Relaxed structures: GaAs/Al0.5625Ga0.4375As0.625Sb0.375 on GaAs(001)

Each layer is strained to the substrate's lattice, and an alloy is one quasirandom cell.

Bulk Al0.5625Ga0.4375As0.625Sb0.375, strained in its (001) plane (9 Al, 10 As, 7 Ga and 6 Sb atoms), relaxed in r2SCAN+rVV10:
32
Lattice="7.9917 0 0 0 7.9917 0 0 0 12.0233" pbc="T T T"
Al 3.893 4.111 0.71
Al 3.896 7.88 0.716
Ga 0.105 3.99 0.826
Al 0.124 0.001 0.853
As 2.044 4.032 2.306
Sb 5.964 4.038 2.286
As 2.054 7.957 2.327
Sb 5.963 7.955 2.301
Ga 2.093 2.009 3.71
Al 2.009 5.987 3.813
Al 5.865 2.007 3.874
Al 6.003 5.99 3.993
Sb 0.033 1.997 5.311
As 3.942 1.997 5.325
As 0.05 6 5.32
As 3.96 5.992 5.317
Ga 3.974 3.999 6.744
Al 3.975 7.984 6.745
Ga 0.016 4.093 6.836
Al 0.015 7.883 6.855
As 2.027 4.033 8.214
As 5.96 4.028 8.206
As 2.029 7.952 8.216
As 5.958 7.959 8.209
Ga 2 2 9.552
Ga 5.991 2.002 9.598
Ga 2.087 5.99 9.674
Al 5.883 5.993 9.693
Sb 0.033 1.992 11.209
Sb 3.966 2 11.204
Sb 0.021 5.996 11.225
As 3.968 5.996 11.204

A superlattice of the two layers (15 Al, 39 As, 33 Ga and 9 Sb atoms), relaxed in r2SCAN:
96
Lattice="7.9917 0 0 0 7.9917 0 0 0 34.9863" pbc="T T T"
Ga 3.97 4.002 0.686
Ga 0.037 4.064 0.745
Ga 0.037 7.923 0.744
Ga 3.969 7.984 0.681
As 5.985 4.008 2.098
As 5.984 7.98 2.095
As 2.018 4.011 2.158
As 2.018 7.976 2.156
Ga 2.002 1.998 3.544
Ga 5.997 1.997 3.51
Ga 5.978 5.994 3.533
Ga 2.019 5.994 3.578
As 4.006 1.998 4.946
As 7.987 1.998 4.943
As 7.985 5.994 4.946
As 4.009 5.994 4.98
Ga 4.001 0.007 6.373
Ga 7.99 0 6.362
Ga 4.001 3.989 6.372
Ga 7.99 3.996 6.361
As 1.997 0.002 7.78
As 5.997 0.003 7.781
As 1.997 3.994 7.78
As 5.997 3.994 7.781
Ga 1.997 1.998 9.199
Ga 5.995 1.998 9.192
Ga 1.998 5.994 9.198
Ga 5.995 5.994 9.19
As 4.003 1.998 10.61
As 7.984 1.999 10.605
As 4.004 5.995 10.609
As 7.985 5.994 10.609
Ga 4.007 0 12.026
Ga 7.98 0.004 12.019
Ga 4.008 3.997 12.024
Ga 7.98 3.993 12.02
As 1.992 0.005 13.408
As 1.995 3.993 13.405
As 5.999 0.004 13.465
As 5.998 3.993 13.465
Ga 1.998 2.001 14.816
Ga 1.983 5.993 14.8
Ga 5.996 2 14.899
Ga 6.005 5.993 14.884
As 3.95 5.997 16.234
As 0.044 2 16.283
As 3.955 1.997 16.278
As 0.043 5.995 16.283
Al 0.114 0.004 17.702
Ga 0.099 3.994 17.709
Al 3.892 4.019 17.657
Al 3.895 7.971 17.669
As 2.023 4.02 19.218
Sb 5.977 4.026 19.202
As 2.019 7.97 19.226
Sb 5.986 7.97 19.207
Ga 2.056 2.005 20.625
Al 2.004 5.992 20.703
Al 5.876 2.004 20.794
Al 6.002 5.996 20.885
Sb 0.023 1.996 22.246
As 3.931 1.994 22.217
As 0.048 6.002 22.218
As 3.958 5.996 22.207
Ga 3.972 4 23.634
Al 3.973 7.984 23.641
Ga 0.013 4.102 23.743
Al 0.013 7.875 23.764
As 2.028 4.035 25.113
As 5.955 4.03 25.106
As 2.031 7.95 25.117
As 5.953 7.957 25.11
Ga 2.004 2.001 26.452
Ga 5.99 2.002 26.498
Ga 2.08 5.99 26.575
Al 5.879 5.992 26.591
Sb 0.034 1.99 28.107
Sb 3.968 2 28.108
Sb 0.015 5.996 28.126
As 3.966 5.993 28.097
Al 3.9 4.116 29.63
Al 3.903 7.873 29.631
Ga 0.106 3.989 29.748
Al 0.126 0.002 29.777
As 2.05 4.036 31.221
Sb 5.966 4.041 31.214
Sb 5.963 7.945 31.222
As 2.062 7.95 31.238
Ga 2.105 2.004 32.611
Al 2.011 5.988 32.732
Al 5.846 2 32.785
Al 6.011 5.991 32.927
Sb 0.034 1.998 34.181
As 3.934 2 34.247
As 0.063 5.993 34.249
As 3.959 5.989 34.239
